Relaxed structures from a DFT study of these cases:
- an O vacancy with added S near the interface of amorphous HfO2 on amorphous In2O3
- an O vacancy near the interface of amorphous HfO2 on amorphous In2O3

They can include metastable forms and reference structures, such as a clean host or a free molecule. Learned potentials proposed many of the starting structures, and made any amorphous part.

A periodic cell (Hf40In52O157S, charge +1, net moment 1 μB), relaxed in r2SCAN:
250
Lattice="11 0 0 0 11 0 0 0 26.2338" pbc="T T T"
O 10.904 9.496 0.01
Hf 7.733 8.147 0.227
Hf 5.526 5.529 0.311
O 9.541 7.182 0.303
O 5.853 9.487 0.253
O 10.987 4.578 0.391
O 3.849 6.501 0.543
O 1.07 0.851 0.557
In 1.779 5.719 0.649
In 9.85 0.233 0.65
O 7.744 0.868 0.747
O 2.719 3.701 0.988
O 2.803 9.7 1.112
In 5.731 0.366 1.379
In 0.761 2.915 1.384
In 4.328 8.328 1.452
O 3.783 1.296 1.581
O 6.461 7.239 1.655
O 8.652 9.358 1.685
O 9.898 2.01 1.882
In 10.699 8.354 1.916
In 7.922 2.885 2.03
O 5.555 4.643 2.084
O 1.494 7.304 2.109
In 2.118 0.174 2.439
O 6.091 2.047 2.629
In 4.176 3.099 2.682
O 0.988 4.802 2.873
O 8.226 4.746 3.019
O 0.171 10.231 3.046
O 5.582 10.183 3.209
O 1.361 1.986 3.273
In 7.438 9.185 3.329
In 6.466 5.954 3.449
O 4.227 7.526 3.431
In 10.119 5.376 3.6
In 2.334 6.485 3.813
O 10.006 7.498 3.772
In 10.277 1.473 3.903
O 8.23 2.015 4.092
O 3.481 4.536 4.164
O 7.12 7.587 4.511
O 2.641 10.58 4.482
In 6.301 0.974 4.558
O 4.321 2.014 4.637
In 1.556 3.642 4.632
O 10.412 3.464 4.768
In 4.185 9.073 4.876
O 7.81 10.441 4.944
In 0.738 9.619 5.018
O 2.185 8.091 5.316
O 6.372 5.014 5.413
In 8.245 3.601 5.497
O 9.171 5.511 5.646
O 1.25 5.623 5.553
O 10.657 0.49 5.673
In 8.9 7.538 5.676
In 4.751 3.726 5.813
In 3.147 0.899 6.109
O 6.652 2.385 6.23
O 5.029 10.696 6.191
O 1.789 2.588 6.413
O 10.296 8.936 6.468
In 8.908 10.609 6.647
O 4.555 7.92 6.669
In 10.715 4.943 6.952
In 2.57 6.764 7.015
In 5.963 6.342 7.141
O 4.122 5.21 7.23
O 7.499 7.892 7.205
O 9.579 3.133 7.419
In 0.273 1.617 7.497
O 4.155 2.351 7.471
O 1.825 10.925 7.555
In 5.942 1.385 7.898
In 5.653 9.347 7.895
O 1.504 5.04 8.113
O 7.327 10.773 8.108
O 9.997 6.47 8.249
O 10.032 0.151 8.361
In 2.928 3.65 8.54
In 0.264 9.289 8.49
O 7.223 5.178 8.615
O 1.642 7.729 8.627
In 8.194 7.183 9.102
O 4.64 10.978 9.079
O 5.865 7.693 9.168
O 1.44 2.206 9.322
In 8.647 3.514 9.332
In 2.584 0.389 9.553
O 6.567 2.409 9.626
In 0.585 6.069 9.656
O 9.477 8.869 9.681
O 10.386 4.379 10.019
In 8.586 10.833 9.992
O 3.996 4.297 10.164
In 5.995 4.513 10.212
O 1.147 10.088 10.287
O 9.281 1.831 10.629
In 5.516 0.875 10.913
O 6.631 10.057 10.947
In 0.334 2.889 11.083
O 3.514 1.449 11.246
O 7.847 7.32 11.224
In 5.628 8.041 11.216
O 7.796 4.301 11.319
O 0.35 7.141 11.391
O 3.502 7.458 11.49
O 1.643 4.724 11.57
In 1.834 8.637 11.593
O 5.691 5.935 11.776
In 9.604 8.281 11.819
In 3.62 5.411 12.005
O 9.028 10.317 12.061
In 8.282 2.632 12.435
S 3.501 10.262 12.517
O 6.677 1.288 12.551
O 0.936 1.614 12.736
In 7.616 5.867 12.805
O 10.234 3.689 12.896
In 0.189 5.528 12.93
In 2.994 2.359 13.128
O 4.516 3.718 13.127
O 0.241 9.025 13.231
In 7.18 10.332 13.198
O 5.8 8.707 13.276
In 10.507 10.984 13.327
O 9.472 6.799 13.428
O 9.273 1.576 14.001
O 7.289 3.672 14.217
O 1.657 3.914 14.247
O 3.987 6.056 14.211
Hf 0.156 2.641 14.598
O 6.557 6.245 14.626
O 0.805 6.432 14.726
O 8.831 9.325 14.659
O 3.596 1.247 14.787
Hf 5.405 4.357 14.837
In 2.353 10.502 14.756
Hf 4.889 7.917 14.893
O 6.96 0.348 15.145
O 0.54 0.535 15.116
Hf 10.518 8.065 15.091
Hf 2.454 5.522 15.543
Hf 7.998 2.225 15.601
O 1.369 8.846 15.585
O 9.739 3.614 15.66
O 4.109 9.733 15.695
O 3.659 3.909 15.965
O 6.406 8.448 15.998
Hf 5.013 0.649 16.164
O 5.969 2.604 16.233
O 9.311 6.472 16.264
O 3.428 7.195 16.385
Hf 8.161 10.062 16.489
O 9.197 0.831 16.568
O 0.954 2.436 16.6
Hf 7.327 6.792 16.578
O 5.828 5.341 16.761
O 10.15 9.332 16.871
Hf 9.491 4.68 17.32
Hf 0.155 0.753 17.384
O 1.777 5.04 17.386
Hf 2.246 8.475 17.388
O 8.114 3.192 17.487
O 6.308 10.698 17.483
O 3.763 1.099 17.647
Hf 2.638 3.103 17.651
O 7.987 8.333 17.831
O 1.608 10.399 17.8
Hf 6.327 3.951 18.042
O 0.692 7.445 18.103
O 7.774 5.568 18.304
O 4.477 3.397 18.553
O 10.687 4.408 18.817
Hf 9.97 8.598 18.832
O 8.557 10.377 18.791
O 1.575 1.637 18.938
O 10.156 1.531 19.032
O 3.23 9.011 19.13
Hf 6.642 9.649 19.123
O 5.915 7.798 19.347
Hf 3.003 0.115 19.364
Hf 1.28 5.791 19.399
O 2.207 3.86 19.631
O 3.204 6.267 19.584
O 9.121 7.181 19.943
O 5.018 10.623 19.954
Hf 0.316 2.882 20.141
O 6.189 4.449 20.104
Hf 7.202 6.386 20.268
O 10.561 9.883 20.25
Hf 9.008 0.573 20.425
Hf 4.165 3.618 20.532
Hf 4.091 7.677 20.508
O 7.26 1.767 20.584
O 0.57 7.401 20.632
O 3.746 1.653 20.769
O 7.273 10.204 21.042
O 0.366 4.879 21.184
O 1.994 10.707 21.203
O 9.65 2.444 21.34
O 8.503 5.094 21.302
O 5.526 6.665 21.527
Hf 5.695 0.729 21.555
Hf 0.908 9.066 21.743
Hf 7.508 3.454 21.835
Hf 9.966 6.497 21.853
O 1.161 2.427 21.988
O 3.266 4.682 21.969
O 7.851 7.551 22.014
O 2.842 8.033 22.049
O 5.436 2.808 22.159
O 9.381 0.087 22.375
O 10.061 8.492 22.644
O 4.304 10.897 22.733
Hf 2.531 1.027 22.82
Hf 8.1 9.529 22.885
Hf 1.385 4.41 23.023
O 6.512 4.766 23.183
O 0.698 6.426 23.203
Hf 10.286 1.739 23.292
Hf 6.544 6.783 23.416
O 6.831 0.297 23.49
O 8.274 2.756 23.517
Hf 4.493 4.376 23.616
O 6.203 8.813 23.637
O 0.868 0.549 23.818
O 3.042 2.797 23.807
O 1.198 8.997 23.83
O 9.25 6.256 23.913
O 10.817 3.611 23.996
O 4.629 6.407 24.025
Hf 2.665 7.28 24.031
O 2.56 5.204 24.486
Hf 5.064 10.277 24.547
Hf 10.503 7.85 24.707
O 8.61 8.99 24.802
O 3.18 0.419 24.869
O 3.555 8.9 24.919
O 9.4 1.076 25.017
Hf 7.475 1.74 25.101
In 9.424 4.68 25.284
O 5.004 3.885 25.522
O 6.932 6.537 25.452
Hf 1.809 10.089 25.549
O 5.52 1.125 25.561
O 1.297 7.33 25.612
In 3.565 2.248 25.871
O 7.88 3.549 26.165

A periodic cell (Hf40In52O157S, charge +1, net moment 1 μB), relaxed in r2SCAN:
250
Lattice="11 0 0 0 11 0 0 0 26.2338" pbc="T T T"
O 10.895 9.5 0.011
Hf 7.726 8.147 0.229
Hf 5.533 5.524 0.317
O 9.535 7.179 0.299
O 5.845 9.488 0.259
O 10.981 4.579 0.395
O 3.852 6.492 0.54
O 1.063 0.855 0.562
In 1.781 5.713 0.632
In 9.843 0.236 0.659
O 7.738 0.871 0.755
O 2.714 3.699 0.993
O 2.794 9.703 1.114
In 5.725 0.366 1.388
In 0.754 2.918 1.392
In 4.317 8.324 1.44
O 3.779 1.297 1.589
O 6.46 7.23 1.65
O 8.652 9.354 1.685
O 9.892 2.01 1.897
In 10.705 8.348 1.909
In 7.917 2.89 2.038
O 5.563 4.636 2.089
O 1.498 7.292 2.1
In 2.113 0.176 2.444
O 6.091 2.042 2.641
In 4.179 3.098 2.688
O 0.987 4.79 2.877
O 8.233 4.758 3.004
O 0.173 10.223 3.042
O 5.583 10.188 3.22
O 1.354 1.983 3.28
In 7.442 9.2 3.332
In 6.472 5.956 3.449
O 4.228 7.529 3.421
In 10.123 5.371 3.6
In 2.339 6.482 3.806
O 10.034 7.496 3.775
In 10.273 1.483 3.921
O 8.229 2.036 4.109
O 3.488 4.538 4.162
O 7.138 7.591 4.5
O 2.638 10.585 4.492
In 6.302 0.978 4.572
O 4.318 2.019 4.648
In 1.57 3.636 4.634
O 10.424 3.47 4.797
In 4.186 9.077 4.865
O 7.831 10.456 4.942
In 0.736 9.609 5.008
O 2.19 8.089 5.309
O 6.374 5.02 5.415
In 8.241 3.609 5.522
O 1.267 5.621 5.549
O 9.173 5.514 5.641
O 10.671 0.49 5.681
In 8.918 7.542 5.664
In 4.753 3.729 5.822
In 3.153 0.896 6.123
O 6.646 2.394 6.242
O 5.039 10.701 6.181
O 1.796 2.584 6.418
O 10.313 8.935 6.475
O 4.561 7.926 6.653
In 8.927 10.603 6.654
In 10.73 4.928 6.929
In 2.574 6.765 7.01
In 5.965 6.351 7.143
O 4.127 5.214 7.232
O 7.516 7.897 7.189
O 9.584 3.134 7.438
In 0.284 1.623 7.51
O 4.158 2.353 7.489
O 1.84 10.932 7.595
In 5.952 1.391 7.914
In 5.66 9.355 7.88
O 1.506 5.032 8.108
O 7.348 10.781 8.101
O 10.023 6.447 8.23
O 10.056 0.153 8.372
In 0.309 9.315 8.506
In 2.934 3.654 8.555
O 7.232 5.171 8.61
O 1.651 7.725 8.629
In 8.238 7.173 9.058
O 5.865 7.686 9.134
O 4.667 10.966 9.064
O 1.441 2.22 9.34
In 8.651 3.529 9.35
In 2.623 0.417 9.583
O 6.571 2.418 9.64
In 0.596 6.061 9.654
O 9.505 8.872 9.671
In 8.601 10.839 9.986
O 10.376 4.396 10.069
O 3.985 4.364 10.16
In 5.99 4.52 10.205
O 1.198 10.107 10.331
O 9.28 1.84 10.636
In 5.526 0.864 10.924
O 6.647 10.057 10.924
In 0.325 2.873 11.095
O 3.558 1.387 11.245
O 7.874 7.271 11.155
In 5.734 8.061 11.18
O 7.766 4.304 11.355
O 0.327 7.143 11.385
O 3.518 7.552 11.434
O 1.642 4.774 11.563
O 5.659 5.963 11.744
In 1.747 8.654 11.663
In 9.576 8.275 11.812
In 3.618 5.413 12.032
O 9.04 10.315 12.046
In 8.271 2.629 12.452
O 6.696 1.25 12.561
O 0.939 1.58 12.745
In 7.566 5.906 12.806
O 10.236 3.668 12.901
In 0.15 5.523 12.913
S 3.583 9.667 12.944
In 3.021 2.284 13.073
O 4.501 3.707 13.143
In 7.22 10.31 13.223
O 6.099 8.528 13.258
O 0.194 9.002 13.25
O 9.432 6.798 13.419
In 10.487 10.965 13.361
O 9.267 1.566 14.016
O 3.93 6.099 14.149
O 7.268 3.61 14.238
O 1.667 3.88 14.226
Hf 0.157 2.64 14.601
O 6.524 6.162 14.635
O 3.659 1.095 14.674
O 0.756 6.385 14.728
O 8.843 9.355 14.666
Hf 4.803 7.985 14.8
Hf 5.405 4.314 14.857
In 2.289 10.478 14.924
O 0.508 0.532 15.149
Hf 10.477 8.03 15.116
O 6.946 0.338 15.164
Hf 2.435 5.506 15.517
Hf 7.988 2.207 15.621
O 1.316 8.773 15.627
O 9.737 3.612 15.668
O 6.336 8.45 15.945
O 3.634 3.883 15.955
O 4.009 9.71 15.958
Hf 5.007 0.621 16.21
O 5.949 2.587 16.261
O 9.247 6.486 16.255
O 3.445 7.155 16.352
Hf 8.151 10.055 16.502
O 9.188 0.82 16.596
O 0.953 2.432 16.607
Hf 7.241 6.8 16.565
O 5.784 5.318 16.779
O 10.118 9.308 16.887
Hf 9.459 4.699 17.311
Hf 0.144 0.764 17.413
O 1.769 5.05 17.374
Hf 2.318 8.472 17.379
O 8.102 3.198 17.492
O 6.313 10.714 17.505
O 3.731 1.139 17.638
Hf 2.621 3.117 17.661
O 7.93 8.338 17.817
O 1.62 10.409 17.763
Hf 6.313 3.945 18.06
O 0.717 7.464 18.111
O 7.738 5.576 18.304
O 4.457 3.411 18.566
O 10.666 4.428 18.806
Hf 9.979 8.593 18.839
O 8.552 10.363 18.812
O 1.547 1.637 18.955
O 10.129 1.551 19.043
Hf 6.634 9.646 19.138
O 3.203 9.021 19.171
Hf 2.983 0.124 19.371
Hf 1.261 5.807 19.385
O 5.887 7.804 19.36
O 2.183 3.871 19.635
O 3.192 6.27 19.577
O 9.101 7.185 19.936
O 5.007 10.653 19.938
Hf 0.291 2.903 20.148
O 6.174 4.45 20.117
O 10.574 9.895 20.24
Hf 7.187 6.387 20.264
Hf 8.99 0.581 20.431
Hf 4.144 3.63 20.54
Hf 4.073 7.669 20.521
O 7.246 1.775 20.588
O 0.546 7.41 20.632
O 3.725 1.664 20.775
O 7.25 10.213 21.053
O 0.343 4.89 21.186
O 1.986 10.717 21.21
O 8.484 5.103 21.307
O 9.63 2.459 21.351
O 5.513 6.658 21.533
Hf 5.676 0.74 21.553
Hf 0.898 9.073 21.743
Hf 7.494 3.461 21.843
Hf 9.95 6.506 21.853
O 1.143 2.438 21.992
O 3.248 4.697 21.977
O 7.837 7.563 22.012
O 2.824 8.035 22.056
O 5.418 2.815 22.164
O 9.371 0.093 22.375
O 10.05 8.502 22.642
O 4.293 10.902 22.735
Hf 2.518 1.038 22.824
Hf 8.086 9.536 22.892
Hf 1.367 4.421 23.026
O 6.499 4.768 23.194
O 0.684 6.435 23.206
Hf 10.271 1.75 23.299
Hf 6.534 6.786 23.414
O 6.82 0.301 23.501
O 8.258 2.757 23.524
Hf 4.479 4.383 23.623
O 6.192 8.816 23.644
O 0.857 0.561 23.824
O 3.029 2.806 23.811
O 1.188 9.008 23.832
O 9.237 6.264 23.911
O 10.8 3.622 24.001
O 4.615 6.414 24.023
Hf 2.655 7.288 24.035
O 2.542 5.21 24.496
Hf 5.056 10.285 24.549
Hf 10.494 7.857 24.704
O 8.601 8.995 24.806
O 3.171 0.425 24.87
O 3.546 8.906 24.925
O 9.391 1.081 25.025
Hf 7.465 1.745 25.109
In 9.413 4.697 25.296
O 6.928 6.538 25.449
O 4.996 3.885 25.525
O 5.511 1.128 25.571
O 1.288 7.339 25.614
Hf 1.799 10.096 25.552
In 3.557 2.249 25.877
O 7.869 3.558 26.172

A periodic cell (Hf40In52O157S, charge +2), relaxed in r2SCAN:
250
Lattice="11 0 0 0 11 0 0 0 26.2338" pbc="T T T"
O 10.888 9.499 0.003
Hf 7.725 8.149 0.216
Hf 5.527 5.512 0.289
O 9.528 7.186 0.303
O 5.835 9.491 0.257
O 10.955 4.584 0.389
O 3.845 6.478 0.532
O 1.051 0.852 0.558
In 1.773 5.701 0.59
In 9.83 0.234 0.652
O 7.718 0.883 0.752
O 2.693 3.694 0.988
O 2.779 9.688 1.114
In 5.705 0.365 1.378
In 0.733 2.917 1.379
In 4.308 8.315 1.405
O 3.76 1.293 1.578
O 6.452 7.239 1.633
O 8.647 9.378 1.665
O 9.881 2.015 1.887
In 10.702 8.352 1.892
In 7.894 2.872 2.005
O 5.542 4.646 2.073
O 1.482 7.267 2.081
In 2.098 0.174 2.429
O 6.063 2.05 2.628
In 4.16 3.104 2.661
O 0.936 4.771 2.875
O 0.167 10.218 3.044
O 8.152 4.699 3.134
O 5.576 10.192 3.23
O 1.331 1.976 3.284
In 7.453 9.216 3.316
In 6.325 6.033 3.441
O 4.256 7.489 3.408
In 10.086 5.398 3.568
O 9.975 7.507 3.741
In 2.329 6.47 3.776
In 10.26 1.484 3.916
O 8.215 1.981 4.059
O 3.458 4.543 4.143
In 6.285 0.977 4.548
O 7.095 7.626 4.497
O 2.651 10.577 4.473
O 4.299 2.029 4.625
In 1.538 3.633 4.616
O 10.38 3.477 4.83
In 4.198 9.071 4.842
In 0.742 9.618 5.004
O 7.798 10.442 4.961
In 8.13 3.706 5.286
O 2.193 8.082 5.268
O 6.292 5.082 5.395
O 1.247 5.623 5.53
O 9.137 5.538 5.626
O 10.666 0.498 5.681
In 8.87 7.56 5.654
In 4.714 3.744 5.802
In 3.147 0.914 6.08
O 6.64 2.457 6.175
O 5.037 10.729 6.205
O 1.792 2.601 6.418
O 10.291 8.932 6.453
O 4.552 7.943 6.65
In 8.921 10.631 6.64
In 10.699 4.88 6.858
In 2.553 6.755 6.963
O 4.095 5.223 7.239
In 5.939 6.36 7.152
O 7.484 7.928 7.204
In 0.281 1.632 7.512
O 4.157 2.364 7.465
O 1.82 10.911 7.512
O 9.687 3.125 7.559
In 5.696 9.372 7.848
In 5.979 1.444 7.857
O 1.461 5.03 8.102
O 7.343 10.818 8.103
O 9.889 6.343 8.226
O 10.056 0.138 8.371
In 0.283 9.319 8.448
In 2.92 3.674 8.528
O 7.207 5.201 8.623
O 1.611 7.729 8.555
O 4.651 0.045 9.106
In 8.161 7.207 9.099
O 5.842 7.735 9.159
O 1.52 2.166 9.382
In 8.776 3.645 9.397
In 2.604 0.337 9.468
In 0.493 6.149 9.547
O 6.548 2.413 9.629
O 9.545 8.821 9.675
In 8.643 10.828 10.001
O 3.994 4.25 10.183
In 6.002 4.485 10.199
O 10.505 4.444 10.25
O 1.199 10.057 10.26
O 9.313 1.86 10.636
In 5.609 0.879 10.858
O 6.688 10.055 10.902
In 0.354 2.784 11.152
O 7.88 7.331 11.223
In 5.656 8.056 11.209
O 7.818 4.302 11.312
O 0.48 7.033 11.408
O 3.445 0.995 11.584
O 3.534 7.505 11.643
In 1.86 8.657 11.622
O 5.72 5.942 11.734
In 9.684 8.238 11.804
O 1.852 4.343 11.923
In 3.681 5.421 12.026
O 9.056 10.278 12.046
S 3.611 10.467 12.359
O 6.688 1.283 12.529
In 8.293 2.637 12.457
O 0.922 1.555 12.84
In 7.643 5.877 12.798
In 0.24 5.446 12.938
O 10.23 3.646 12.958
O 4.571 3.686 13.118
In 2.853 2.593 13.236
O 5.793 8.712 13.244
O 0.311 9.014 13.199
In 7.183 10.322 13.178
O 9.521 6.784 13.414
In 10.401 10.892 13.483
O 9.224 1.547 14.031
O 7.288 3.643 14.223
O 4.008 6.025 14.23
O 1.552 3.918 14.467
O 6.58 6.225 14.608
O 8.91 9.372 14.623
Hf 0.089 2.591 14.676
O 0.85 6.449 14.707
In 2.334 10.539 14.69
O 3.543 1.281 14.752
Hf 5.417 4.339 14.841
Hf 4.908 7.903 14.869
O 6.942 0.321 15.128
Hf 10.547 8.02 15.108
O 0.508 0.5 15.195
O 4.13 9.747 15.536
Hf 7.959 2.202 15.632
Hf 2.47 5.535 15.59
O 1.375 8.874 15.578
O 9.67 3.581 15.7
O 6.455 8.448 15.935
O 3.661 3.899 15.97
Hf 4.98 0.641 16.122
O 5.94 2.585 16.226
O 9.31 6.447 16.264
O 3.444 7.236 16.386
Hf 8.14 10.036 16.487
O 9.169 0.804 16.584
Hf 7.33 6.777 16.575
O 0.895 2.417 16.666
O 5.822 5.338 16.754
O 10.125 9.28 16.871
Hf 0.124 0.722 17.43
Hf 9.451 4.654 17.355
O 1.793 5.034 17.413
Hf 2.215 8.47 17.4
O 8.068 3.161 17.533
O 6.268 10.672 17.455
O 3.716 1.059 17.609
Hf 2.614 3.077 17.655
O 7.956 8.315 17.833
O 1.559 10.363 17.859
Hf 6.292 3.944 18.054
O 0.674 7.418 18.09
O 7.754 5.559 18.308
O 4.456 3.348 18.561
O 10.677 4.4 18.824
Hf 9.951 8.581 18.841
O 8.534 10.367 18.782
O 10.127 1.532 19.049
O 1.559 1.617 18.965
O 3.235 8.996 19.121
Hf 6.613 9.651 19.117
Hf 2.986 0.103 19.372
Hf 1.27 5.776 19.407
O 5.897 7.799 19.355
O 2.188 3.842 19.639
O 3.197 6.242 19.593
O 9.102 7.164 19.942
O 5.003 10.639 19.943
O 6.156 4.451 20.102
Hf 0.297 2.87 20.154
Hf 7.18 6.383 20.269
O 10.532 9.878 20.251
Hf 8.977 0.567 20.431
Hf 4.138 3.613 20.537
Hf 4.074 7.663 20.508
O 7.237 1.767 20.59
O 0.549 7.397 20.618
O 3.722 1.647 20.784
O 7.25 10.202 21.04
O 0.347 4.87 21.192
O 1.977 10.694 21.203
O 8.479 5.088 21.303
O 9.625 2.439 21.352
O 5.506 6.654 21.531
Hf 5.671 0.731 21.555
Hf 0.886 9.059 21.738
Hf 7.491 3.449 21.842
Hf 9.948 6.487 21.85
O 1.138 2.417 21.997
O 3.242 4.68 21.979
O 7.831 7.549 22.009
O 2.823 8.025 22.044
O 5.414 2.809 22.164
O 9.36 0.081 22.378
O 10.043 8.484 22.638
O 4.286 10.885 22.73
Hf 2.512 1.018 22.819
Hf 8.081 9.522 22.88
Hf 1.366 4.403 23.029
O 6.495 4.76 23.191
O 0.683 6.423 23.202
Hf 10.268 1.73 23.297
Hf 6.525 6.779 23.411
O 6.812 0.298 23.493
O 8.258 2.766 23.531
Hf 4.478 4.366 23.615
O 6.189 8.809 23.643
O 0.85 0.541 23.825
O 3.018 2.792 23.808
O 1.184 8.996 23.82
O 9.235 6.252 23.907
O 10.803 3.6 24.004
O 4.611 6.396 24.029
Hf 2.651 7.278 24.021
O 2.532 5.201 24.503
Hf 5.047 10.276 24.542
Hf 10.487 7.846 24.696
O 8.6 8.989 24.796
O 3.162 0.409 24.865
O 3.542 8.89 24.924
O 9.374 1.074 25.023
Hf 7.449 1.735 25.095
In 9.399 4.668 25.267
O 6.928 6.536 25.442
O 4.982 3.868 25.52
Hf 1.789 10.08 25.541
O 5.496 1.12 25.561
O 1.285 7.347 25.605
In 3.536 2.238 25.866
O 7.844 3.565 26.169

A periodic cell (Hf40In52O157S, charge +2), relaxed in r2SCAN:
250
Lattice="11 0 0 0 11 0 0 0 26.2338" pbc="T T T"
O 10.897 9.503 0.006
Hf 7.717 8.147 0.239
Hf 5.48 5.552 0.267
O 9.528 7.2 0.332
O 5.833 9.501 0.261
O 10.925 4.582 0.414
O 1.051 0.868 0.538
O 3.79 6.506 0.525
In 9.822 0.227 0.665
In 1.73 5.715 0.713
O 7.721 0.869 0.753
O 2.683 3.708 0.979
O 2.781 9.739 1.104
In 0.729 2.902 1.342
In 5.702 0.384 1.377
In 4.276 8.335 1.409
O 3.765 1.323 1.575
O 6.405 7.25 1.618
O 8.645 9.379 1.681
O 9.875 2.014 1.885
In 10.707 8.381 1.903
In 7.9 2.899 2.015
O 5.532 4.67 2.047
O 1.518 7.364 2.115
In 2.101 0.209 2.429
O 6.074 2.069 2.627
In 4.167 3.133 2.663
O 0.977 4.86 2.859
O 0.156 10.266 3.033
O 8.162 4.735 3.113
O 5.563 10.23 3.229
O 1.336 2.023 3.256
In 7.434 9.27 3.325
In 6.351 6.036 3.424
O 4.239 7.538 3.411
In 10.093 5.407 3.559
In 2.327 6.532 3.823
O 10.047 7.521 3.76
In 10.267 1.522 3.916
O 8.222 2.037 4.085
O 3.477 4.587 4.141
O 7.145 7.634 4.455
O 2.632 10.626 4.473
In 6.286 1.025 4.564
O 4.3 2.076 4.631
In 1.564 3.675 4.599
O 10.411 3.526 4.78
In 4.18 9.128 4.821
In 0.732 9.653 4.994
O 7.812 10.487 4.959
O 2.176 8.137 5.32
In 8.163 3.727 5.353
O 6.308 5.117 5.393
O 9.159 5.565 5.639
O 1.289 5.652 5.557
In 8.915 7.594 5.617
O 10.681 0.532 5.677
In 4.718 3.794 5.812
In 3.148 0.95 6.098
O 6.634 2.498 6.198
O 5.038 10.776 6.152
O 1.791 2.631 6.395
O 10.319 8.971 6.471
O 4.554 7.992 6.594
In 8.941 10.653 6.645
In 10.732 4.927 6.876
In 2.562 6.815 7.025
In 5.944 6.434 7.12
O 7.528 7.952 7.162
O 4.12 5.274 7.268
In 0.289 1.674 7.51
O 4.158 2.407 7.473
O 9.643 3.165 7.49
O 1.859 10.978 7.587
In 5.662 9.454 7.803
In 5.983 1.492 7.887
O 1.492 5.054 8.112
O 7.361 10.863 8.079
O 10.073 6.448 8.204
O 10.076 0.188 8.371
In 2.932 3.695 8.548
In 0.341 9.361 8.476
O 7.239 5.242 8.611
O 1.684 7.758 8.709
O 4.709 0.07 9.048
In 8.304 7.195 8.97
O 5.761 7.771 9.03
In 8.642 3.575 9.34
O 1.432 2.269 9.352
In 2.667 0.492 9.555
O 6.608 2.528 9.613
O 9.534 8.901 9.644
In 0.577 6.044 9.664
In 8.638 10.896 9.975
O 3.99 4.245 10.214
O 10.278 4.473 10.228
In 5.974 4.639 10.187
O 1.2 10.222 10.297
O 9.25 1.904 10.664
In 5.568 0.986 10.901
O 6.688 10.164 10.887
O 7.84 7.283 11.028
In 5.814 8.202 11.031
In 0.288 2.848 11.111
O 3.579 1.398 11.262
O 0.318 7.191 11.382
O 7.59 4.426 11.536
O 1.59 4.849 11.512
O 5.413 6.161 11.602
In 1.631 8.764 11.61
O 3.705 8.699 11.684
In 9.525 8.281 11.759
O 9.056 10.302 12.027
In 3.568 5.253 12.081
In 8.259 2.725 12.514
O 6.711 1.293 12.573
O 0.939 1.55 12.762
In 7.331 6.157 12.807
O 10.244 3.651 12.941
In 0.046 5.538 12.859
S 3.894 9.779 13.001
In 3.039 2.198 13.121
O 6.269 8.376 13.145
O 4.5 3.713 13.243
In 7.194 10.315 13.188
O 0.361 9.052 13.279
O 9.351 6.862 13.368
In 10.379 10.887 13.5
O 3.481 6.44 13.866
O 9.276 1.559 14.037
O 1.73 3.824 14.174
O 7.325 3.504 14.38
Hf 0.198 2.604 14.589
O 6.2 6.074 14.611
O 8.956 9.394 14.611
O 3.669 0.938 14.667
Hf 4.779 7.915 14.744
O 0.597 6.22 14.775
In 2.229 10.327 14.86
Hf 5.487 4.095 14.98
Hf 10.451 7.933 15.138
O 6.965 0.241 15.157
O 0.537 0.481 15.184
Hf 2.406 5.484 15.439
O 1.334 8.617 15.645
Hf 8.041 2.071 15.692
O 9.778 3.502 15.726
O 6.433 8.4 15.8
O 3.642 3.88 15.94
O 3.956 9.591 15.975
Hf 4.995 0.507 16.232
O 9.105 6.385 16.187
O 5.968 2.436 16.334
O 3.571 7.037 16.321
Hf 8.144 9.918 16.499
O 9.24 0.666 16.615
O 1.032 2.408 16.58
Hf 7.171 6.738 16.62
O 5.863 5.136 16.819
O 10.04 9.029 16.872
Hf 9.44 4.637 17.31
O 1.794 5.04 17.339
Hf 0.216 0.764 17.421
Hf 2.416 8.395 17.369
O 6.318 10.601 17.494
O 3.727 1.06 17.631
O 8.148 3.088 17.551
Hf 2.647 3.122 17.655
O 7.826 8.242 17.843
O 1.574 10.308 17.787
O 0.78 7.421 18.11
Hf 6.379 3.821 18.165
O 7.747 5.497 18.36
O 4.484 3.331 18.579
O 10.686 4.397 18.776
O 8.583 10.258 18.807
O 1.57 1.61 18.945
Hf 10.056 8.531 18.9
O 10.149 1.513 19.036
O 3.243 8.982 19.167
Hf 6.645 9.582 19.16
Hf 2.994 0.077 19.38
Hf 1.272 5.779 19.365
O 5.864 7.757 19.399
O 2.196 3.848 19.618
O 3.197 6.25 19.561
O 9.099 7.158 19.944
O 5.022 10.633 19.93
Hf 0.295 2.877 20.142
O 6.165 4.415 20.165
Hf 7.183 6.354 20.292
O 10.589 9.885 20.274
Hf 9.005 0.535 20.415
Hf 4.142 3.58 20.549
O 7.251 1.755 20.554
O 0.523 7.414 20.601
Hf 4.065 7.623 20.555
O 3.714 1.621 20.792
O 7.263 10.191 21.053
O 0.348 4.872 21.166
O 2.001 10.669 21.213
O 9.635 2.426 21.34
O 8.492 5.073 21.319
Hf 5.691 0.707 21.554
O 5.506 6.623 21.572
Hf 7.503 3.426 21.847
Hf 0.906 9.044 21.773
Hf 9.954 6.481 21.861
O 1.151 2.412 21.975
O 3.261 4.681 21.959
O 7.838 7.539 22.013
O 2.811 7.989 22.087
O 5.428 2.772 22.169
O 9.366 0.074 22.37
O 10.048 8.48 22.654
O 4.302 10.864 22.725
Hf 2.537 1.016 22.807
Hf 8.09 9.515 22.898
Hf 1.377 4.402 23.009
O 6.51 4.739 23.197
O 0.678 6.411 23.191
Hf 10.28 1.718 23.292
Hf 6.56 6.758 23.437
O 6.826 0.281 23.492
O 8.281 2.748 23.532
Hf 4.485 4.366 23.614
O 6.195 8.791 23.652
O 0.867 0.523 23.803
O 3.031 2.791 23.79
O 9.224 6.246 23.916
O 1.183 8.969 23.861
O 10.823 3.589 23.999
O 4.649 6.383 24.1
Hf 2.651 7.256 24.081
O 2.557 5.186 24.461
Hf 5.055 10.266 24.55
Hf 10.482 7.838 24.723
O 8.595 8.98 24.811
O 3.177 0.424 24.851
O 3.538 8.896 24.947
O 9.392 1.052 25.018
Hf 7.464 1.722 25.102
In 9.402 4.645 25.256
O 4.985 3.871 25.52
O 6.954 6.517 25.463
Hf 1.788 10.119 25.534
O 5.506 1.12 25.553
O 1.252 7.271 25.623
In 3.548 2.255 25.86
O 7.868 3.531 26.163
